Relaxed structures: RbNa2F3

In RbNa2F3, a fraction x of the Na atoms was replaced by K. Every composition used one cell of 12 atoms with 4 of these sites, and the atoms and the lattice relaxed.

RbNa2F3 (Immm), relaxed in r2SCAN (our DFT code):
{"group": "Immm", "cell": {"a": 3.648, "b": 4.515, "c": 11.658}, "sites": [["F", "2c", 0, 0, 0.5], ["F", "4j", 0, 0.5, 0.3008], ["Na", "4i", 0, 0, 0.311], ["Rb", "2a", 0, 0, 0]]}

RbNa2F3 (started in Immm), relaxed in SCAN+rVV10 (VASP):
{"group": "C2/m", "cell": {"a": 5.741, "b": 11.527, "c": 3.61, "beta": 128.88}, "sites": [["F", "2b", 0, 0.5, 0], ["F", "4h", 0, 0.199, 0.5], ["Na", "4g", 0, 0.3102, 0], ["Rb", "2a", 0, 0, 0]]}

RbNa2F3 (Immm), relaxed in HSE06 (our DFT code):
{"group": "Immm", "cell": {"a": 3.695, "b": 4.554, "c": 11.746}, "sites": [["F", "2c", 0, 0, 0.5], ["F", "4j", 0, 0.5, 0.2999], ["Na", "4i", 0, 0, 0.3109], ["Rb", "2a", 0, 0, 0]]}

RbNa2F3 (Immm), relaxed in CAM-B3LYP (our DFT code):
{"group": "Immm", "cell": {"a": 3.672, "b": 4.508, "c": 11.624}, "sites": [["F", "2c", 0, 0, 0.5], ["F", "4j", 0, 0.5, 0.2992], ["Na", "4i", 0, 0, 0.3106], ["Rb", "2a", 0, 0, 0]]}

RbNa2F3 (Immm), relaxed in LDA (CP2K):
{"group": "Immm", "cell": {"a": 3.508, "b": 4.419, "c": 11.456}, "sites": [["F", "2c", 0, 0, 0.5], ["F", "4j", 0, 0.5, 0.304], ["Na", "4i", 0, 0, 0.3115], ["Rb", "2a", 0, 0, 0]]}

Rb2KNa3F6 (C2), relaxed in PBEsol (our DFT code):
{"group": "C2", "cell": {"a": 5.925, "b": 12.207, "c": 5.936, "beta": 104.38}, "sites": [["F", "2a", 0, 0.4966, 0], ["F", "2b", 0, 0.0167, 0.5], ["F", "4c", 0.2372, 0.3012, 0.7646], ["F", "4c", 0.2415, 0.1857, 0.2363], ["K", "2b", 0, 0.8182, 0.5], ["Na", "2a", 0, 0.3085, 0], ["Na", "2a", 0, 0.6829, 0], ["Na", "2b", 0, 0.1929, 0.5], ["Rb", "2a", 0, 0.0047, 0], ["Rb", "2b", 0, 0.5056, 0.5]]}

Rb2KNa3F6 (C2), relaxed in HSE06 (our DFT code):
{"group": "C2", "cell": {"a": 5.986, "b": 12.28, "c": 5.998, "beta": 103.77}, "sites": [["F", "2a", 0, 0.4965, 0], ["F", "2b", 0, 0.0176, 0.5], ["F", "4c", 0.2363, 0.298, 0.7647], ["F", "4c", 0.2417, 0.1874, 0.2355], ["K", "2b", 0, 0.8184, 0.5], ["Na", "2a", 0, 0.3075, 0], ["Na", "2a", 0, 0.6832, 0], ["Na", "2b", 0, 0.1931, 0.5], ["Rb", "2a", 0, 0.0061, 0], ["Rb", "2b", 0, 0.5066, 0.5]]}

Rb2KNa3F6 (C2), relaxed in LDA (CP2K):
{"group": "C2", "cell": {"a": 5.747, "b": 11.938, "c": 5.755, "beta": 105.1}, "sites": [["F", "2a", 0, 0.4963, 0], ["F", "2b", 0, 0.0172, 0.5], ["F", "4c", 0.2378, 0.304, 0.7662], ["F", "4c", 0.2395, 0.1847, 0.2359], ["K", "2b", 0, 0.8186, 0.5], ["Na", "2a", 0, 0.3095, 0], ["Na", "2a", 0, 0.6819, 0], ["Na", "2b", 0, 0.1936, 0.5], ["Rb", "2a", 0, 0.0015, 0], ["Rb", "2b", 0, 0.5041, 0.5]]}

RbKNaF3 (Imm2), relaxed in r2SCAN (our DFT code) (doubtful: two programs disagree under PBEsol):
{"group": "Imm2", "cell": {"a": 3.661, "b": 4.848, "c": 12.763}, "sites": [["F", "2a", 0, 0, 0.5139], ["F", "2b", 0, 0.5, 0.29], ["F", "2b", 0, 0.5, 0.6785], ["K", "2a", 0, 0, 0.3181], ["Na", "2a", 0, 0, 0.6853], ["Rb", "2a", 0, 0, 0.0142]]}

RbKNaF3 (Imm2), relaxed in PBEsol (our DFT code) (doubtful: two programs disagree under PBEsol):
{"group": "Imm2", "cell": {"a": 3.695, "b": 4.827, "c": 12.793}, "sites": [["F", "2a", 0, 0, 0.5127], ["F", "2b", 0, 0.5, 0.2872], ["F", "2b", 0, 0.5, 0.679], ["K", "2a", 0, 0, 0.3177], ["Na", "2a", 0, 0, 0.6848], ["Rb", "2a", 0, 0, 0.0186]]}

RbKNaF3 (started in Imm2), relaxed in SCAN+rVV10 (VASP):
{"group": "C2", "cell": {"a": 6.002, "b": 12.642, "c": 3.582, "beta": 126.56}, "sites": [["F", "2a", 0, 0.4855, 0], ["F", "2b", 0, 0.2064, 0.5], ["F", "2b", 0, 0.8227, 0.5], ["K", "2a", 0, 0.6814, 0], ["Na", "2a", 0, 0.3147, 0], ["Rb", "2a", 0, 0.9893, 0]]}

RbKNaF3 (Imm2), relaxed in HSE06 (our DFT code):
{"group": "Imm2", "cell": {"a": 3.821, "b": 4.801, "c": 13.101}, "sites": [["F", "2a", 0, 0, 0.5129], ["F", "2b", 0, 0.5, 0.2738], ["F", "2b", 0, 0.5, 0.6825], ["K", "2a", 0, 0, 0.3185], ["Na", "2a", 0, 0, 0.6832], ["Rb", "2a", 0, 0, 0.029]]}

RbKNaF3 (Imm2), relaxed in LDA (CP2K):
{"group": "Imm2", "cell": {"a": 3.519, "b": 4.746, "c": 12.36}, "sites": [["F", "2a", 0, 0, 0.5131], ["F", "2b", 0, 0.5, 0.299], ["F", "2b", 0, 0.5, 0.6765], ["K", "2a", 0, 0, 0.3171], ["Na", "2a", 0, 0, 0.6868], ["Rb", "2a", 0, 0, 0.0075]]}

Rb2K3NaF6 (C2), unstable to distortion according to a learned potential, relaxed in PBEsol (our DFT code):
{"group": "C2", "cell": {"a": 6.204, "b": 12.879, "c": 6.193, "beta": 106.74}, "sites": [["F", "2a", 0, 0.5137, 0], ["F", "2b", 0, 0.9987, 0.5], ["F", "4c", 0.2316, 0.811, 0.2304], ["F", "4c", 0.2394, 0.676, 0.7647], ["K", "2a", 0, 0.3187, 0], ["K", "2b", 0, 0.1859, 0.5], ["K", "2b", 0, 0.8103, 0.5], ["Na", "2a", 0, 0.6876, 0], ["Rb", "2a", 0, 0.0021, 0], ["Rb", "2b", 0, 0.5091, 0.5]]}

Rb2K3NaF6 (C2), unstable to distortion according to a learned potential, relaxed in HSE06 (our DFT code):
{"group": "C2", "cell": {"a": 6.287, "b": 13.009, "c": 6.274, "beta": 106.27}, "sites": [["F", "2a", 0, 0.5145, 0], ["F", "2b", 0, 0.9987, 0.5], ["F", "4c", 0.2305, 0.8082, 0.2291], ["F", "4c", 0.2388, 0.6771, 0.7646], ["K", "2a", 0, 0.3186, 0], ["K", "2b", 0, 0.1859, 0.5], ["K", "2b", 0, 0.8103, 0.5], ["Na", "2a", 0, 0.6877, 0], ["Rb", "2a", 0, 0.0027, 0], ["Rb", "2b", 0, 0.5111, 0.5]]}

Rb2K3NaF6 (C2), unstable to distortion according to a learned potential, relaxed in LDA (CP2K):
{"group": "C2", "cell": {"a": 6.007, "b": 12.629, "c": 6.0, "beta": 107.56}, "sites": [["F", "2a", 0, 0.5144, 0], ["F", "2b", 0, 0.998, 0.5], ["F", "4c", 0.2321, 0.8143, 0.2313], ["F", "4c", 0.2394, 0.6751, 0.7673], ["K", "2a", 0, 0.3199, 0], ["K", "2b", 0, 0.1851, 0.5], ["K", "2b", 0, 0.8097, 0.5], ["Na", "2a", 0, 0.688, 0], ["Rb", "2a", 0, 0.0016, 0], ["Rb", "2b", 0, 0.5046, 0.5]]}

RbK2F3 (Immm), relaxed in r2SCAN (our DFT code) (doubtful: two programs disagree under PBEsol):
{"group": "Immm", "cell": {"a": 3.697, "b": 5.117, "c": 13.27}, "sites": [["F", "2c", 0, 0, 0.5], ["F", "4j", 0, 0.5, 0.3246], ["K", "4i", 0, 0, 0.3144], ["Rb", "2a", 0, 0, 0]]}

RbK2F3 (Immm), relaxed in HSE06 (our DFT code):
{"group": "Immm", "cell": {"a": 3.794, "b": 5.172, "c": 13.296}, "sites": [["F", "2c", 0, 0, 0.5], ["F", "4j", 0, 0.5, 0.3228], ["K", "4i", 0, 0, 0.314], ["Rb", "2a", 0, 0, 0]]}

RbK2F3 (Immm), relaxed in CAM-B3LYP (our DFT code):
{"group": "Immm", "cell": {"a": 3.758, "b": 5.137, "c": 13.241}, "sites": [["F", "2c", 0, 0, 0.5], ["F", "4j", 0, 0.5, 0.3232], ["K", "4i", 0, 0, 0.3139], ["Rb", "2a", 0, 0, 0]]}

RbK2F3 (Immm), relaxed in LDA (CP2K):
{"group": "Immm", "cell": {"a": 3.582, "b": 4.975, "c": 12.918}, "sites": [["F", "2c", 0, 0, 0.5], ["F", "4j", 0, 0.5, 0.3254], ["K", "4i", 0, 0, 0.3142], ["Rb", "2a", 0, 0, 0]]}
